Relaxed structures from a DFT study of C on Ge's site at the 90° Shockley partial in Ge (Fd-3m)

They can include metastable forms and reference structures, such as a clean host or a free molecule. Learned potentials proposed many of the starting structures, and made any amorphous part.

The defect in the dipole's cell (CGe575, charge -1), relaxed in r2SCAN:
576
Lattice="19.6782 -19.7375 0.0104 21.9969 19.7375 -0.0297 0 0 16.0607" pbc="T T T"
Ge 20.507 -16.855 0.017
Ge 22.788 -16.016 0.014
Ge 15.736 -13.568 0.016
Ge 22.697 -13.558 0.012
Ge 18.054 -12.736 0.017
Ge 24.976 -12.689 0.009
Ge 11.009 -10.302 0.016
Ge 18.024 -10.268 0.013
Ge 24.949 -10.248 0.007
Ge 20.348 -9.448 0.01
Ge 20.379 -6.985 0.011
Ge 27.273 -6.989 -0.006
Ge 15.731 -6.155 0.006
Ge 22.706 -6.162 0.007
Ge 29.581 -6.185 0.021
Ge 8.613 -6.144 0.007
Ge 15.837 -3.684 0.007
Ge 3.821 -2.878 0.016
Ge 18.213 -2.877 0.007
Ge 18.527 -0.424 0.011
Ge 1.126 0.415 0.03
Ge 20.861 0.418 -0.009
Ge 35.525 2.813 0.004
Ge 7.675 2.924 -0.007
Ge 21.156 2.87 0
Ge 14.358 3.028 0.014
Ge 30.628 3.56 0.032
Ge 23.504 3.696 -0.001
Ge 37.827 3.703 -0.002
Ge 16.663 3.767 0.002
Ge 30.654 6.069 0.01
Ge 16.722 6.204 0.004
Ge 23.613 6.158 -0.003
Ge 32.999 6.927 -0.008
Ge 19.028 7.006 -0.002
Ge 25.956 6.964 0.001
Ge 25.985 9.436 -0.004
Ge 19.047 9.454 0
Ge 14.454 10.258 0.02
Ge 21.351 10.279 -0.009
Ge 28.317 10.256 0.007
Ge 21.312 12.737 -0.013
Ge 28.29 12.736 -0.009
Ge 16.714 13.51 -0.02
Ge 23.617 13.56 -0.014
Ge 23.514 16.022 -0.017
Ge 3.493 -0.413 0.078
Ge 7.951 0.455 0.068
Ge 14.432 12.686 0.06
Ge 31.912 -3.001 0.152
Ge 13.928 0.649 0.273
Ge 32.478 -0.661 0.68
Ge 11.607 0.655 1.301
Ge 34.786 -0.635 1.723
Ge 11.043 3.009 1.837
Ge 12.198 -6.081 1.946
Ge 12.238 -3.575 1.874
Ge 24.35 0.397 1.938
Ge 8.716 7.072 1.937
Ge 17.047 -16.858 2.023
Ge 19.34 -16.016 2.026
Ge 19.235 -13.558 2.021
Ge 26.125 -13.524 2.001
Ge 14.507 -12.795 2.023
Ge 21.538 -12.732 2.018
Ge 14.505 -10.297 2.012
Ge 21.504 -10.274 2.015
Ge 28.375 -10.245 1.984
Ge 16.844 -9.46 2.023
Ge 30.687 -9.486 2.002
Ge 9.84 -9.441 2.026
Ge 23.807 -9.439 2.016
Ge 30.68 -7.07 2.014
Ge 16.88 -6.979 2.024
Ge 23.837 -6.989 2.014
Ge 9.844 -6.93 2.01
Ge 19.227 -6.167 2.021
Ge 26.147 -6.172 2.005
Ge 5.025 -3.69 2.031
Ge 19.355 -3.701 2.015
Ge 26.247 -3.721 2.006
Ge 35.208 -3.024 2.007
Ge 21.714 -2.878 1.998
Ge 28.556 -2.926 2.002
Ge 7.348 -2.826 2.041
Ge 14.684 -2.808 1.995
Ge 28.811 -0.468 1.962
Ge 21.979 -0.422 1.989
Ge 17.498 0.427 2.042
Ge 39.362 0.415 1.985
Ge 24.666 2.849 1.99
Ge 4.266 2.887 2.015
Ge 17.723 2.883 2.015
Ge 34.175 3.527 2.003
Ge 27.066 3.614 1.981
Ge 20.046 3.704 2.012
Ge 6.51 3.771 1.98
Ge 13.268 3.917 1.989
Ge 34.164 6.049 1.995
Ge 27.137 6.103 1.991
Ge 20.148 6.162 2.007
Ge 13.291 6.326 1.999
Ge 29.496 6.908 2.036
Ge 15.607 7.038 2.011
Ge 22.47 6.99 2.005
Ge 29.51 9.416 2.01
Ge 15.607 9.464 2.023
Ge 22.499 9.453 2.003
Ge 17.899 10.284 2.004
Ge 24.823 10.27 2.003
Ge 17.861 12.727 2.003
Ge 24.794 12.74 1.998
Ge 20.147 13.555 1.996
Ge 27.114 13.577 2
Ge 20.024 16.005 1.978
Ge 22.309 16.844 1.983
Ge 22.011 19.308 1.999
Ge 32.969 -6.286 2.106
Ge 15.182 -0.375 2.086
Ge 4.668 0.436 2.085
Ge 31.717 2.75 2.112
Ge 32.946 -3.865 2.162
Ge 7.084 -0.353 2.193
Ge 31.101 0.344 2.415
Ge 11.746 -0.352 3.605
Ge 35.756 0.349 3.827
Ge 11.13 -2.761 3.908
Ge 38.169 -0.441 3.936
Ge 27.672 0.363 3.947
Ge 9.888 3.86 3.86
Ge 9.872 6.283 3.922
Ge 20.513 -16.852 4.032
Ge 22.792 -16.01 4.032
Ge 15.729 -13.585 4.024
Ge 22.691 -13.559 4.026
Ge 18.049 -12.75 4.027
Ge 24.978 -12.727 4.019
Ge 11.01 -10.307 4.028
Ge 18.023 -10.282 4.025
Ge 24.939 -10.284 4.019
Ge 20.345 -9.459 4.023
Ge 27.231 -9.465 4.001
Ge 13.337 -9.429 4.013
Ge 20.381 -6.997 4.022
Ge 27.234 -7.039 4.014
Ge 13.355 -6.923 3.986
Ge 29.542 -6.304 4.017
Ge 22.702 -6.167 4.021
Ge 8.68 -6.059 4.028
Ge 15.718 -6.127 4.03
Ge 29.567 -3.903 4.033
Ge 36.324 -3.775 4.044
Ge 22.816 -3.71 4.017
Ge 15.808 -3.645 4.035
Ge 8.668 -3.535 4.019
Ge 3.783 -2.889 4.027
Ge 18.213 -2.864 4.033
Ge 25.137 -2.887 4.014
Ge 3.472 -0.423 4.033
Ge 25.357 -0.434 3.989
Ge 1.145 0.422 4.009
Ge 20.887 0.41 4.037
Ge 28.174 2.793 4.036
Ge 35.49 2.821 3.982
Ge 14.29 2.931 3.979
Ge 21.174 2.865 4.013
Ge 7.623 3.019 4.014
Ge 16.608 3.718 4.016
Ge 23.525 3.686 4.004
Ge 37.812 3.682 3.993
Ge 16.697 6.169 4.018
Ge 23.627 6.154 4.005
Ge 33.002 6.92 4.014
Ge 19.007 6.987 4.011
Ge 25.978 6.952 4.004
Ge 12.158 7.08 4.014
Ge 19.032 9.44 4.01
Ge 26.007 9.44 4.002
Ge 12.15 9.497 4.023
Ge 14.464 10.244 4.042
Ge 21.337 10.27 4.01
Ge 28.342 10.284 4.011
Ge 21.301 12.728 4.006
Ge 28.337 12.784 4
Ge 16.716 13.522 4.024
Ge 23.604 13.551 4.002
Ge 23.482 16.009 3.996
Ge 18.889 16.845 3.997
Ge 18.513 -0.41 4.087
Ge 14.035 0.465 4.061
Ge 30.65 6.07 4.079
Ge 14.448 12.664 4.078
Ge 31.795 -3.01 4.182
Ge 30.614 3.564 4.15
Ge 8.051 0.63 4.298
Ge 31.239 -0.66 4.722
Ge 10.362 0.645 5.339
Ge 28.925 -0.661 5.765
Ge 39.346 0.407 5.943
Ge 10.923 2.988 5.869
Ge 17.019 -16.866 6.036
Ge 19.322 -16.029 6.039
Ge 19.225 -13.568 6.039
Ge 26.123 -13.508 6.041
Ge 14.555 -12.743 6.033
Ge 21.529 -12.742 6.036
Ge 14.53 -10.264 6.018
Ge 21.494 -10.285 6.034
Ge 28.383 -10.254 6.004
Ge 23.797 -9.457 6.026
Ge 30.681 -9.455 6.041
Ge 9.838 -9.448 6.037
Ge 16.863 -9.445 6.031
Ge 16.895 -6.974 6.026
Ge 23.82 -7.01 6.03
Ge 30.678 -7.038 6.046
Ge 9.844 -6.94 6.031
Ge 19.239 -6.165 6.03
Ge 26.125 -6.207 6.025
Ge 12.193 -6.089 6.009
Ge 26.193 -3.772 6.031
Ge 5.008 -3.711 6.021
Ge 19.369 -3.705 6.035
Ge 12.224 -3.585 5.979
Ge 21.726 -2.878 6.043
Ge 35.159 -2.923 6.031
Ge 7.312 -2.823 6.015
Ge 34.892 -0.456 5.953
Ge 22 -0.425 6.041
Ge 24.336 0.411 6.026
Ge 4.272 2.899 6.028
Ge 17.707 2.875 6.025
Ge 24.646 2.862 6.026
Ge 27.027 3.645 6.039
Ge 20.041 3.696 6.016
Ge 34.318 3.66 6.03
Ge 6.521 3.795 6.042
Ge 13.229 3.763 6.002
Ge 27.122 6.125 6.029
Ge 34.233 6.137 6.017
Ge 13.259 6.213 6.017
Ge 20.144 6.159 6.016
Ge 15.573 6.993 6.029
Ge 22.471 6.979 6.013
Ge 8.731 7.052 5.958
Ge 15.59 9.431 6.047
Ge 22.499 9.443 6.012
Ge 29.5 9.441 6.028
Ge 17.891 10.251 6.022
Ge 24.823 10.258 6.009
Ge 17.864 12.693 6.019
Ge 24.789 12.727 6.005
Ge 20.143 13.556 6.013
Ge 27.106 13.559 6.006
Ge 20.031 16.013 6.019
Ge 22.318 16.849 6.012
Ge 22.034 19.317 5.981
Ge 32.977 -6.269 6.089
Ge 32.944 -3.85 6.141
Ge 28.492 -3.032 6.058
Ge 14.639 -2.809 6.065
Ge 6.804 -0.383 6.126
Ge 4.499 0.432 6.065
Ge 17.326 0.431 6.094
Ge 31.996 2.792 6.14
Ge 29.471 6.95 6.055
Ge 14.898 -0.339 6.197
Ge 32.616 0.382 6.435
Ge 10.228 -0.386 7.615
Ge 10.851 -2.799 7.912
Ge 27.981 0.269 7.904
Ge 36.039 0.378 7.926
Ge 9.891 3.851 7.911
Ge 20.507 -16.855 8.047
Ge 22.788 -16.016 8.045
Ge 15.738 -13.566 8.048
Ge 22.697 -13.558 8.043
Ge 18.056 -12.735 8.049
Ge 24.976 -12.689 8.04
Ge 11.01 -10.3 8.047
Ge 18.025 -10.267 8.045
Ge 24.949 -10.247 8.037
Ge 13.346 -9.454 8.027
Ge 20.349 -9.447 8.044
Ge 27.249 -9.425 8.013
Ge 13.377 -6.965 8.001
Ge 20.38 -6.984 8.043
Ge 27.273 -6.987 8.035
Ge 15.732 -6.155 8.034
Ge 22.707 -6.161 8.041
Ge 8.613 -6.144 8.037
Ge 36.271 -3.792 8.041
Ge 8.526 -3.666 8.023
Ge 15.837 -3.684 8.033
Ge 3.822 -2.878 8.047
Ge 18.212 -2.877 8.034
Ge 18.526 -0.424 8.039
Ge 25.541 -0.443 7.974
Ge 38.34 -0.436 7.988
Ge 20.861 0.418 8.02
Ge 28.229 2.758 8.015
Ge 35.528 2.816 8.039
Ge 7.675 2.925 8.025
Ge 21.156 2.87 8.029
Ge 14.358 3.028 8.045
Ge 23.504 3.696 8.029
Ge 37.829 3.705 8.031
Ge 16.663 3.767 8.032
Ge 30.654 6.074 8.047
Ge 16.722 6.203 8.036
Ge 23.613 6.158 8.026
Ge 9.865 6.275 7.969
Ge 33.001 6.93 8.023
Ge 19.028 7.006 8.027
Ge 25.956 6.965 8.029
Ge 12.153 7.077 8.024
Ge 25.985 9.436 8.023
Ge 12.139 9.509 8.047
Ge 19.047 9.454 8.03
Ge 21.351 10.28 8.021
Ge 28.317 10.256 8.037
Ge 21.312 12.737 8.019
Ge 28.29 12.736 8.021
Ge 16.714 13.513 8.018
Ge 23.618 13.561 8.016
Ge 23.515 16.023 8.015
Ge 18.857 16.832 8.029
Ge 29.583 -6.189 8.05
Ge 22.856 -3.702 8.063
Ge 25.21 -2.886 8.07
Ge 3.493 -0.413 8.11
Ge 1.127 0.415 8.061
Ge 7.95 0.455 8.099
Ge 30.63 3.567 8.079
Ge 14.454 10.258 8.056
Ge 14.432 12.685 8.086
Ge 29.61 -3.755 8.156
Ge 31.916 -2.992 8.183
Ge 13.928 0.648 8.302
Ge 32.483 -0.65 8.71
Ge 11.606 0.653 9.331
Ge 34.786 -0.627 9.754
Ge 12.236 -3.576 9.902
Ge 11.044 3.007 9.869
Ge 26.129 -13.515 10.033
Ge 21.54 -12.729 10.049
Ge 14.504 -10.297 10.043
Ge 21.507 -10.274 10.048
Ge 28.378 -10.231 10.018
Ge 23.809 -9.437 10.048
Ge 23.831 -6.991 10.048
Ge 9.845 -6.929 10.04
Ge 26.138 -6.176 10.047
Ge 12.198 -6.081 9.975
Ge 21.683 -2.875 10.042
Ge 14.681 -2.811 10.02
Ge 21.971 -0.42 10.021
Ge 24.343 0.401 9.971
Ge 39.367 0.419 10.019
Ge 4.269 2.892 10.045
Ge 17.722 2.883 10.044
Ge 24.661 2.854 10.024
Ge 34.178 3.529 10.037
Ge 27.056 3.634 10.021
Ge 20.044 3.705 10.039
Ge 6.513 3.778 10.012
Ge 13.271 3.909 10.026
Ge 27.133 6.117 10.025
Ge 34.164 6.051 10.026
Ge 20.149 6.162 10.035
Ge 13.296 6.316 10.042
Ge 15.609 7.039 10.044
Ge 22.469 6.991 10.033
Ge 8.719 7.082 9.972
Ge 29.509 9.42 10.042
Ge 22.501 9.454 10.032
Ge 17.903 10.281 10.037
Ge 24.823 10.274 10.03
Ge 17.861 12.724 10.037
Ge 24.795 12.743 10.027
Ge 20.149 13.555 10.029
Ge 27.115 13.578 10.029
Ge 20.039 16.006 10.022
Ge 22.32 16.847 10.021
Ge 22.016 19.311 10.033
Ge 17.05 -16.855 10.056
Ge 19.344 -16.013 10.057
Ge 19.237 -13.556 10.053
Ge 14.507 -12.794 10.054
Ge 16.842 -9.46 10.054
Ge 9.84 -9.44 10.056
Ge 30.665 -9.415 10.073
Ge 16.876 -6.98 10.054
Ge 30.649 -6.972 10.098
Ge 32.966 -6.283 10.125
Ge 19.221 -6.168 10.051
Ge 5.029 -3.689 10.06
Ge 19.334 -3.701 10.051
Ge 26.312 -3.738 10.102
Ge 35.145 -3.019 10.08
Ge 7.351 -2.826 10.07
Ge 28.848 -0.558 10.062
Ge 15.181 -0.379 10.113
Ge 4.67 0.439 10.116
Ge 17.496 0.426 10.069
Ge 29.494 6.914 10.068
Ge 15.61 9.465 10.057
Ge 32.859 -3.87 10.229
Ge 7.084 -0.353 10.223
Ge 31.723 2.747 10.151
Ge 28.691 -3.066 10.365
Ge 31.115 0.335 10.46
Ge 11.746 -0.354 11.635
Ge 11.131 -2.762 11.939
Ge 35.756 0.354 11.856
Ge 9.889 3.861 11.89
Ge 24.997 -12.693 12.05
Ge 24.974 -10.238 12.049
Ge 13.335 -9.43 12.043
Ge 27.277 -9.395 12.032
Ge 13.352 -6.924 12.016
Ge 27.299 -6.945 12.046
Ge 22.797 -3.712 12.047
Ge 8.669 -3.535 12.049
Ge 25.117 -2.897 12.044
Ge 25.35 -0.439 12.015
Ge 38.169 -0.437 11.966
Ge 1.151 0.43 12.041
Ge 27.66 0.373 11.966
Ge 35.494 2.824 12.014
Ge 14.296 2.919 12.009
Ge 21.168 2.869 12.043
Ge 7.624 3.021 12.044
Ge 16.609 3.716 12.047
Ge 23.517 3.694 12.033
Ge 37.815 3.685 12.024
Ge 16.701 6.168 12.049
Ge 23.625 6.161 12.035
Ge 9.873 6.285 11.952
Ge 32.999 6.919 12.044
Ge 19.011 6.985 12.041
Ge 25.971 6.969 12.032
Ge 12.156 7.089 12.044
Ge 19.037 9.436 12.04
Ge 26.004 9.451 12.032
Ge 21.34 10.269 12.04
Ge 28.341 10.289 12.042
Ge 21.304 12.727 12.036
Ge 28.338 12.786 12.031
Ge 23.607 13.551 12.033
Ge 23.495 16.01 12.028
Ge 18.884 16.849 12.027
Ge 20.522 -16.842 12.063
Ge 22.802 -15.996 12.063
Ge 15.729 -13.584 12.055
Ge 22.707 -13.539 12.056
Ge 18.049 -12.749 12.058
Ge 11.008 -10.308 12.058
Ge 18.022 -10.282 12.055
Ge 20.343 -9.46 12.054
Ge 20.374 -6.998 12.053
Ge 22.693 -6.168 12.051
Ge 8.681 -6.058 12.059
Ge 15.714 -6.128 12.06
Ge 29.549 -5.928 12.059
C 29.57 -3.879 12.082
Ge 36.316 -3.776 12.074
Ge 15.794 -3.645 12.066
Ge 3.793 -2.886 12.058
Ge 18.191 -2.863 12.063
Ge 3.476 -0.42 12.064
Ge 18.505 -0.41 12.116
Ge 20.877 0.415 12.065
Ge 14.038 0.456 12.092
Ge 28.166 2.801 12.062
Ge 30.647 6.07 12.109
Ge 12.147 9.51 12.053
Ge 14.464 10.252 12.071
Ge 14.439 12.672 12.107
Ge 16.711 13.52 12.054
Ge 31.477 -3.143 12.201
Ge 30.608 3.564 12.179
Ge 8.052 0.631 12.328
Ge 31.203 -0.715 12.738
Ge 10.363 0.644 13.368
Ge 28.908 -0.703 13.74
Ge 28.616 -3.141 13.765
Ge 10.924 2.987 13.898
Ge 14.525 -10.269 14.048
Ge 28.387 -10.242 14.031
Ge 30.663 -9.391 14.035
Ge 30.653 -6.949 14.035
Ge 26.116 -6.214 14.046
Ge 12.192 -6.089 14.041
Ge 26.26 -3.792 13.997
Ge 12.222 -3.585 14.013
Ge 35.093 -2.926 14.018
Ge 7.315 -2.822 14.047
Ge 34.883 -0.459 13.974
Ge 24.323 0.417 14.044
Ge 39.347 0.41 13.972
Ge 20.04 3.697 14.048
Ge 27.013 3.671 14.05
Ge 13.232 3.755 14.026
Ge 34.226 6.127 14.047
Ge 13.264 6.202 14.035
Ge 20.145 6.159 14.048
Ge 22.47 6.98 14.045
Ge 8.734 7.061 13.985
Ge 22.5 9.443 14.044
Ge 17.895 10.248 14.049
Ge 24.823 10.26 14.042
Ge 17.865 12.69 14.045
Ge 24.79 12.729 14.037
Ge 20.144 13.556 14.041
Ge 27.107 13.56 14.037
Ge 20.042 16.014 14.037
Ge 22.327 16.851 14.036
Ge 22.036 19.32 14.01
Ge 17.022 -16.864 14.066
Ge 19.324 -16.027 14.069
Ge 19.226 -13.567 14.068
Ge 26.127 -13.5 14.07
Ge 14.55 -12.75 14.063
Ge 21.531 -12.74 14.066
Ge 21.496 -10.285 14.063
Ge 23.799 -9.456 14.055
Ge 9.838 -9.447 14.068
Ge 16.858 -9.448 14.061
Ge 16.889 -6.977 14.057
Ge 23.812 -7.013 14.058
Ge 9.844 -6.939 14.062
Ge 32.975 -6.267 14.128
Ge 19.232 -6.167 14.06
Ge 32.856 -3.854 14.124
Ge 5.012 -3.711 14.054
Ge 19.348 -3.706 14.06
Ge 21.696 -2.875 14.059
Ge 14.636 -2.811 14.1
Ge 21.989 -0.423 14.066
Ge 4.502 0.435 14.096
Ge 17.325 0.431 14.126
Ge 4.275 2.904 14.059
Ge 17.707 2.875 14.057
Ge 24.639 2.868 14.05
Ge 34.308 3.647 14.057
Ge 6.523 3.801 14.071
Ge 27.116 6.143 14.052
Ge 15.575 6.994 14.057
Ge 29.469 6.954 14.083
Ge 15.592 9.433 14.073
Ge 29.5 9.444 14.058
Ge 6.805 -0.383 14.156
Ge 14.897 -0.342 14.231
Ge 31.987 2.761 14.155
Ge 32.595 0.335 14.448
Ge 10.229 -0.385 15.646
Ge 10.851 -2.799 15.946
Ge 27.954 0.288 15.868
Ge 9.891 3.851 15.938
Ge 27.249 -9.427 16.041
Ge 13.377 -6.965 16.033
Ge 36.267 -3.796 16.014
Ge 22.856 -3.704 16.046
Ge 29.606 -3.748 15.994
Ge 25.211 -2.889 16.023
Ge 25.528 -0.443 15.985
Ge 38.333 -0.437 16.012
Ge 36.029 0.374 15.951
Ge 28.222 2.771 15.999
Ge 9.865 6.274 15.993
Ge 12.154 7.074 16.024
Ge 12.141 9.505 16.023
Ge 18.852 16.832 16.028
Ge 13.345 -9.455 16.058
Ge 8.526 -3.666 16.056
